Relaxed structures from a DFT study of CpH adsorbed on W(110)

They can include metastable forms and reference structures, such as a clean host or a free molecule. Learned potentials proposed many of the starting structures, and made any amorphous part.

A slab (C5H6W64), relaxed in rev-vdW-DF2 with the first 32 atoms held:
75
Lattice="10.9878 0 0 -3.6626 10.3594 0 0 0 25" pbc="T T F"
W 0 0 6
W 2.747 0 6
W 5.494 0 6
W 8.241 0 6
W -0.916 2.59 6
W 1.831 2.59 6
W 4.578 2.59 6
W 7.325 2.59 6
W -1.831 5.18 6
W 0.916 5.18 6
W 3.663 5.18 6
W 6.41 5.18 6
W -2.747 7.769 6
W 0 7.769 6
W 2.747 7.769 6
W 5.494 7.769 6
W 0.916 1.295 8.243
W 3.663 1.295 8.243
W 6.41 1.295 8.243
W 9.156 1.295 8.243
W 0 3.885 8.243
W 2.747 3.885 8.243
W 5.494 3.885 8.243
W 8.241 3.885 8.243
W -0.916 6.475 8.243
W 1.831 6.475 8.243
W 4.578 6.475 8.243
W 7.325 6.475 8.243
W -1.831 9.064 8.243
W 0.916 9.064 8.243
W 3.663 9.064 8.243
W 6.41 9.064 8.243
W 8.24 0.002 10.488
W 1.826 2.579 10.467
W 4.566 2.584 10.488
W 7.311 2.603 10.497
W 10.068 2.591 10.488
W -1.826 5.179 10.48
W 0.93 5.173 10.496
W 3.681 5.179 10.49
W 6.406 5.18 10.497
W -2.742 7.768 10.493
W 0.006 7.767 10.485
W 2.755 7.762 10.494
W 5.498 7.777 10.483
W -0.91 10.353 10.492
W 1.835 10.356 10.479
W 7.325 10.357 10.497
W 0.911 1.288 12.639
W 3.667 1.263 12.634
W -0.018 3.879 12.646
W 7.357 6.485 12.627
W 3.672 9.084 12.646
W 6.415 1.292 12.65
W 9.156 1.292 12.664
W 2.729 3.858 12.733
W 8.256 3.902 12.656
W -0.894 6.47 12.659
W 1.812 6.504 12.67
W 4.595 6.511 12.693
W -1.824 9.06 12.664
W 0.936 9.06 12.659
W 6.419 9.075 12.659
W 5.507 3.863 12.784
C 2.993 5.594 14.549
H 5.021 6.724 14.673
C 4.012 3.491 14.85
C 2.715 4.16 14.853
C 5.097 4.486 14.902
H 2.211 6.293 14.934
C 4.419 5.836 15.088
H 4.133 2.48 15.246
H 1.887 3.842 15.487
H 5.979 4.271 15.514
H 4.362 6.162 16.145

A slab (C5H6W64), relaxed in rev-vdW-DF2 with the first 32 atoms held:
75
Lattice="10.9878 0 0 -3.6626 10.3594 0 0 0 25" pbc="T T F"
W 0 0 6
W 2.747 0 6
W 5.494 0 6
W 8.241 0 6
W -0.916 2.59 6
W 1.831 2.59 6
W 4.578 2.59 6
W 7.325 2.59 6
W -1.831 5.18 6
W 0.916 5.18 6
W 3.663 5.18 6
W 6.41 5.18 6
W -2.747 7.769 6
W 0 7.769 6
W 2.747 7.769 6
W 5.494 7.769 6
W 0.916 1.295 8.243
W 3.663 1.295 8.243
W 6.41 1.295 8.243
W 9.156 1.295 8.243
W 0 3.885 8.243
W 2.747 3.885 8.243
W 5.494 3.885 8.243
W 8.241 3.885 8.243
W -0.916 6.475 8.243
W 1.831 6.475 8.243
W 4.578 6.475 8.243
W 7.325 6.475 8.243
W -1.831 9.064 8.243
W 0.916 9.064 8.243
W 3.663 9.064 8.243
W 6.41 9.064 8.243
W 2.744 0.006 10.492
W -0.904 2.579 10.502
W 1.845 2.609 10.458
W 4.587 2.588 10.489
W 7.338 2.581 10.492
W -1.828 5.176 10.48
W 0.91 5.187 10.493
W 3.663 5.18 10.492
W 6.414 5.172 10.489
W -0.018 7.783 10.502
W 2.738 7.772 10.493
W 5.481 7.751 10.459
W 8.234 7.771 10.492
W -3.655 10.354 10.489
W 1.836 10.358 10.48
W 4.592 10.352 10.502
W 3.692 1.302 12.628
W 2.747 3.892 12.636
W 7.328 6.446 12.628
W 4.572 6.473 12.636
W 0.928 1.327 12.701
W 6.415 1.285 12.655
W 9.137 1.309 12.711
W 0.001 3.917 12.652
W 5.5 3.881 12.658
W 8.252 3.884 12.655
W -0.926 6.484 12.657
W 1.829 6.476 12.669
W 6.382 9.044 12.701
W 0.903 9.071 12.656
W 3.632 9.053 12.652
W -1.886 9.103 12.775
C 1.22 0.049 14.72
C 7.68 9.196 14.719
C 0.328 1.249 14.824
H 9.062 1.384 14.811
C 6.255 9.651 14.822
C 9.935 0.757 15.224
H 2.16 0.042 15.279
H 7.991 8.311 15.28
H 0.726 2.094 15.393
H 5.588 9.001 15.396
H 9.737 0.897 16.306

A slab (C5H6W64), relaxed in rev-vdW-DF2 with the first 32 atoms held:
75
Lattice="10.9878 0 0 -3.6626 10.3594 0 0 0 25" pbc="T T F"
W 0 0 6
W 2.747 0 6
W 5.494 0 6
W 8.241 0 6
W -0.916 2.59 6
W 1.831 2.59 6
W 4.578 2.59 6
W 7.325 2.59 6
W -1.831 5.18 6
W 0.916 5.18 6
W 3.663 5.18 6
W 6.41 5.18 6
W -2.747 7.769 6
W 0 7.769 6
W 2.747 7.769 6
W 5.494 7.769 6
W 0.916 1.295 8.243
W 3.663 1.295 8.243
W 6.41 1.295 8.243
W 9.156 1.295 8.243
W 0 3.885 8.243
W 2.747 3.885 8.243
W 5.494 3.885 8.243
W 8.241 3.885 8.243
W -0.916 6.475 8.243
W 1.831 6.475 8.243
W 4.578 6.475 8.243
W 7.325 6.475 8.243
W -1.831 9.064 8.243
W 0.916 9.064 8.243
W 3.663 9.064 8.243
W 6.41 9.064 8.243
W 2.739 0.004 10.489
W 10.966 0.019 10.502
W 1.832 2.587 10.491
W 4.582 2.587 10.492
W 7.331 2.566 10.495
W 10.058 2.6 10.512
W -1.816 5.202 10.454
W 0.925 5.173 10.496
W 3.675 5.17 10.496
W 6.421 5.162 10.497
W -2.75 7.778 10.478
W 0.005 7.775 10.495
W 2.748 7.757 10.489
W 5.498 7.764 10.477
W 1.814 10.35 10.47
W 4.565 10.347 10.47
W 0.033 3.892 12.649
W -0.899 6.489 12.626
W 7.332 6.505 12.636
W 3.67 9.011 12.622
W 0.913 9.071 12.649
W 6.392 9.063 12.65
W 0.928 1.3 12.669
W 3.657 1.295 12.652
W 6.412 1.255 12.666
W 2.77 3.883 12.666
W 5.523 3.874 12.7
W 8.268 3.966 12.729
W 4.6 6.446 12.662
W 1.842 6.474 12.665
W -1.836 9.071 12.654
W 9.15 1.249 12.827
C 7.075 3.055 14.521
C 7.535 1.6 14.585
C 8.28 3.867 14.909
C 8.979 1.59 14.988
H 6.108 3.326 15.003
H 6.888 0.853 15.083
H 8.07 4.824 15.399
H -0.657 3.262 15.46
H 9.297 0.715 15.567
C 9.279 2.95 15.599
H 9.092 2.932 16.694

A slab (C5H6W64), relaxed in rev-vdW-DF2 with the first 32 atoms held:
75
Lattice="10.9878 0 0 -3.6626 10.3594 0 0 0 25" pbc="T T F"
W 0 0 6
W 2.747 0 6
W 5.494 0 6
W 8.241 0 6
W -0.916 2.59 6
W 1.831 2.59 6
W 4.578 2.59 6
W 7.325 2.59 6
W -1.831 5.18 6
W 0.916 5.18 6
W 3.663 5.18 6
W 6.41 5.18 6
W -2.747 7.769 6
W 0 7.769 6
W 2.747 7.769 6
W 5.494 7.769 6
W 0.916 1.295 8.243
W 3.663 1.295 8.243
W 6.41 1.295 8.243
W 9.156 1.295 8.243
W 0 3.885 8.243
W 2.747 3.885 8.243
W 5.494 3.885 8.243
W 8.241 3.885 8.243
W -0.916 6.475 8.243
W 1.831 6.475 8.243
W 4.578 6.475 8.243
W 7.325 6.475 8.243
W -1.831 9.064 8.243
W 0.916 9.064 8.243
W 3.663 9.064 8.243
W 6.41 9.064 8.243
W 2.731 0.005 10.493
W 5.489 0.004 10.483
W -0.905 2.579 10.516
W 1.837 2.611 10.464
W 4.584 2.588 10.483
W 7.339 2.582 10.491
W -1.827 5.181 10.494
W 0.906 5.188 10.495
W 3.664 5.185 10.495
W 6.412 5.178 10.488
W -0.007 7.773 10.49
W 2.742 7.771 10.492
W 5.491 7.754 10.478
W 8.237 7.768 10.493
W 4.578 10.355 10.489
W 7.309 10.356 10.486
W 2.771 3.917 12.622
W 8.228 3.899 12.64
W 3.621 9.045 12.64
W 3.682 1.313 12.655
W 6.406 1.277 12.653
W 0.993 1.362 12.721
W -0.006 3.898 12.691
W 5.507 3.885 12.658
W -0.925 6.479 12.666
W 1.818 6.479 12.666
W 4.586 6.483 12.656
W 7.318 6.489 12.653
W -1.823 9.07 12.677
W 0.892 9.078 12.658
W 6.384 9.074 12.673
W 9.112 1.262 12.753
C -2.996 10.231 14.536
H 8.893 1.917 14.64
C 6.465 10.319 14.616
C 0.139 2.156 14.761
C 1.238 1.196 14.874
H -2.487 9.349 14.977
C 9.844 1.396 15.08
H 0.264 3.161 15.194
H 5.952 9.571 15.24
H 2.155 1.325 15.448
H 9.552 1.427 16.147
